Relaxed structures: R-3 CaSnO3(01-12) on I-42d ZnSiAs2(101)

2 cells of CaSnO3(01-12) on 2 of ZnSiAs2(101), with [2-1-10] along [010]; the film is strained by +2.2% and +1.6% in the plane and −1.5% along its normal. The learned potential PET-MAD placed the film on the substrate, for up to three pairs of terminations. DFT then relaxed up to 6 Å on each side of the interface, with the rest of the substrate held and the rest of the film rigid, and the same atoms of each slab alone.

The interface (40 As, 20 Ca, 60 O, 20 Si, 20 Sn and 20 Zn atoms), relaxed in r2SCAN+rVV10:
180
Lattice="5.5918 0 0 0 12.2522 0 0 0 60.48" pbc="T T F"
As 1.811 1.494 7.82
Zn 0.092 0.059 8.335
Zn 0.426 3.081 9.052
As 1.569 5.228 9.222
As 4.024 11.009 9.311
Si 2.779 0.737 9.834
As 1.378 8.838 10.268
Si 0.317 6.821 10.355
As 4.142 2.592 10.512
Si 2.823 4.456 11.08
Si 5.558 10.576 11.099
As 1.399 0.14 11.689
As 4.135 6.328 11.725
Zn 2.725 8.251 12.304
Zn 0.024 2.031 12.372
As 1.479 3.9 12.964
As 4.254 10.025 12.986
Zn 0 5.745 13.596
Zn 2.796 11.871 13.596
As 4.194 1.502 14.281
As 1.398 7.628 14.281
Si 2.796 3.32 14.84
Si 0 9.446 14.84
As 4.123 5.171 15.462
As 1.327 11.297 15.462
Si 0 0.895 16.084
Si 2.796 7.021 16.084
As 1.398 2.713 16.643
As 4.194 8.84 16.643
Zn 0 4.596 17.328
Zn 2.796 10.722 17.328
As 4.264 0.321 17.95
As 1.468 6.447 17.95
Zn 2.796 2.171 18.572
Zn 0 8.297 18.572
As 4.194 4.054 19.256
As 1.398 10.18 19.256
Si 2.796 5.872 19.816
Si 0 11.998 19.816
As 1.327 1.597 20.438
As 4.123 7.723 20.438
Si 0 3.447 21.059
Si 2.796 9.573 21.059
As 1.398 5.266 21.619
As 4.194 11.392 21.619
Zn 2.796 1.022 22.303
Zn 0 7.148 22.303
As 4.264 2.873 22.925
As 1.468 8.999 22.925
Zn 2.796 4.723 23.547
Zn 0 10.849 23.547
As 1.398 0.48 24.232
As 4.194 6.606 24.232
Si 0 2.298 24.791
Si 2.796 8.424 24.791
As 1.327 4.149 25.413
As 4.123 10.275 25.413
Si 0 5.999 26.035
Si 2.796 12.125 26.035
As 4.194 1.691 26.594
As 1.398 7.817 26.594
Zn 2.81 3.57 27.238
Zn 0.013 9.722 27.258
As 4.249 5.421 27.884
As 1.482 11.563 27.902
Zn 2.798 7.274 28.531
Zn 5.54 1.09 28.597
As 4.196 9.156 29.132
As 1.344 3.034 29.155
Si 5.586 4.895 29.745
Si 2.8 10.99 29.778
As 1.386 6.64 30.424
Si 3.1 2.503 30.536
As 4.179 0.49 30.66
Si 0.092 8.575 30.889
As 1.121 10.617 31.399
As 4.4 4.085 31.623
Zn 2.87 5.91 32.218
As 4.097 8.069 32.448
Zn 2.878 10.02 32.963
O 2.633 5.548 34.151
O 2.839 11.428 34.32
O 1.75 2.152 34.477
Ca 0.701 4.373 34.469
O 1.804 8.499 34.6
Ca 0.57 10.509 34.696
Sn 3.397 1.07 34.901
Sn 3.508 7.326 34.87
O 4.591 2.718 35.323
O 5.12 0.11 35.582
O 5.171 6.195 35.57
O 4.64 8.898 35.654
Sn 0.664 1.722 36.236
Ca 3.446 4.536 36.341
Sn 0.718 7.805 36.291
Ca 3.383 10.592 36.504
O 2.508 6.83 36.634
O 2.437 0.707 36.665
O 1.319 3.676 36.767
O 1.321 9.808 36.871
O 5.573 1.789 38.167
O 0.035 7.855 38.23
O 4.454 4.682 38.418
O 4.478 10.847 38.468
Ca 3.512 7.017 38.648
Ca 3.497 0.898 38.664
Sn 0.678 3.727 38.736
Sn 0.672 9.839 38.776
O 1.828 5.309 39.412
O 1.828 11.435 39.412
O 2.338 2.649 39.584
O 2.338 8.775 39.584
Sn 3.48 4.247 40.248
Sn 3.48 10.373 40.248
Ca 0.676 0.948 40.379
Ca 0.676 7.074 40.379
O 5.277 3.256 40.557
O 5.277 9.382 40.557
O 4.162 0.079 40.795
O 4.162 6.205 40.795
O 2.798 4.334 42.182
O 2.798 10.46 42.182
O 1.684 1.158 42.42
O 1.684 7.284 42.42
Ca 0.693 3.465 42.598
Ca 0.693 9.591 42.598
Sn 3.48 0.165 42.73
Sn 3.48 6.291 42.73
O 4.624 1.764 43.392
O 4.624 7.89 43.392
O 5.134 5.229 43.564
O 5.134 11.356 43.564
Sn 0.684 0.702 44.228
Sn 0.684 6.828 44.228
Ca 3.472 3.529 44.36
Ca 3.472 9.655 44.36
O 2.481 5.836 44.537
O 2.481 11.962 44.537
O 1.366 2.66 44.775
O 1.366 8.786 44.775
O 0.002 0.789 46.163
O 0.002 6.915 46.163
O 4.48 3.738 46.401
O 4.48 9.864 46.401
Ca 3.489 6.045 46.579
Ca 3.489 12.171 46.579
Sn 0.684 2.745 46.71
Sn 0.684 8.871 46.71
O 1.828 4.344 47.372
O 1.828 10.47 47.372
O 2.338 1.684 47.545
O 2.338 7.81 47.545
Sn 3.483 3.269 48.214
Sn 3.483 9.395 48.214
Ca 0.661 6.108 48.291
Ca 0.661 12.234 48.291
O 5.288 2.288 48.516
O 5.288 8.414 48.516
O 4.186 5.208 48.775
O 4.186 11.334 48.775
O 1.706 0.134 50.241
O 2.839 3.312 50.158
O 1.706 6.26 50.241
O 2.839 9.438 50.158
Ca 0.669 2.531 50.588
Ca 0.669 8.657 50.588
Sn 3.482 5.296 50.708
Sn 3.482 11.422 50.708
O 4.582 0.794 51.389
O 4.582 6.92 51.389
O 5.125 4.291 51.627
O 5.125 10.417 51.627
Sn 0.759 5.906 52.027
Sn 0.759 12.032 52.027
Ca 3.333 2.574 52.382
O 2.397 4.767 52.426
Ca 3.333 8.7 52.382
O 2.397 10.893 52.426
O 1.364 1.558 52.656
O 1.364 7.684 52.656

The strained slab of R-3 CaSnO3(01-12) alone (20 Ca, 60 O and 20 Sn atoms), relaxed in r2SCAN+rVV10:
100
Lattice="5.5918 0 0 0 12.2522 0 0 0 32" pbc="T T F"
O 2.784 5.414 6.833
O 2.784 11.54 6.833
O 1.763 2.203 7.054
Ca 0.82 4.395 7.107
O 1.763 8.329 7.054
Ca 0.82 10.521 7.107
Sn 3.394 1.061 7.46
Sn 3.394 7.187 7.46
O 4.618 2.676 7.847
O 4.618 8.803 7.847
O 5.165 0.054 8.087
O 5.165 6.18 8.087
Sn 0.67 1.68 8.766
Sn 0.67 7.806 8.766
Ca 3.486 4.431 8.895
Ca 3.486 10.557 8.895
O 2.453 0.73 9.241
O 2.453 6.856 9.241
O 1.312 3.666 9.32
O 1.312 9.792 9.32
O 5.557 1.77 10.694
O 5.557 7.896 10.694
O 4.459 4.682 10.961
O 4.459 10.808 10.961
Ca 3.496 0.865 11.195
Ca 3.496 6.991 11.194
Sn 0.671 3.704 11.266
Sn 0.671 9.83 11.266
O 1.817 5.289 11.931
O 1.817 11.415 11.931
O 2.327 2.628 12.103
O 2.327 8.755 12.103
Sn 3.469 4.227 12.767
Sn 3.469 10.353 12.767
Ca 0.665 0.928 12.899
Ca 0.665 7.054 12.899
O 5.266 3.235 13.077
O 5.266 9.361 13.077
O 4.151 0.059 13.314
O 4.151 6.185 13.314
O 2.787 4.314 14.702
O 2.787 10.44 14.702
O 1.673 1.137 14.94
O 1.673 7.263 14.94
Ca 0.682 3.444 15.118
Ca 0.682 9.57 15.118
Sn 3.469 0.144 15.249
Sn 3.469 6.27 15.249
O 4.613 1.743 15.912
O 4.613 7.869 15.912
O 5.123 5.209 16.084
O 5.123 11.335 16.084
Sn 0.673 0.682 16.747
Sn 0.673 6.808 16.747
Ca 3.461 3.509 16.879
Ca 3.461 9.635 16.879
O 2.47 5.816 17.057
O 2.47 11.942 17.057
O 1.355 2.639 17.295
O 1.355 8.765 17.295
O 5.583 0.769 18.683
O 5.583 6.895 18.683
O 4.469 3.718 18.92
O 4.469 9.844 18.92
Ca 3.478 6.025 19.098
Ca 3.478 12.151 19.098
Sn 0.673 2.725 19.23
Sn 0.673 8.851 19.23
O 1.817 4.324 19.892
O 1.817 10.45 19.892
O 2.327 1.664 20.064
O 2.327 7.79 20.064
Sn 3.472 3.249 20.733
Sn 3.472 9.375 20.733
Ca 0.65 6.088 20.81
Ca 0.65 12.214 20.81
O 5.277 2.267 21.036
O 5.277 8.393 21.036
O 4.175 5.188 21.295
O 4.175 11.314 21.295
O 2.828 3.291 22.678
O 2.828 9.418 22.678
O 1.695 0.114 22.76
O 1.695 6.24 22.76
Ca 0.658 2.511 23.108
Ca 0.658 8.637 23.108
Sn 3.471 5.276 23.228
Sn 3.471 11.402 23.228
O 4.571 0.774 23.909
O 4.571 6.9 23.909
O 5.114 4.27 24.146
O 5.114 10.396 24.146
Sn 0.748 5.886 24.546
Sn 0.748 12.012 24.546
Ca 3.322 2.554 24.901
O 2.386 4.746 24.945
Ca 3.322 8.68 24.901
O 2.386 10.873 24.945
O 1.353 1.537 25.176
O 1.353 7.663 25.176
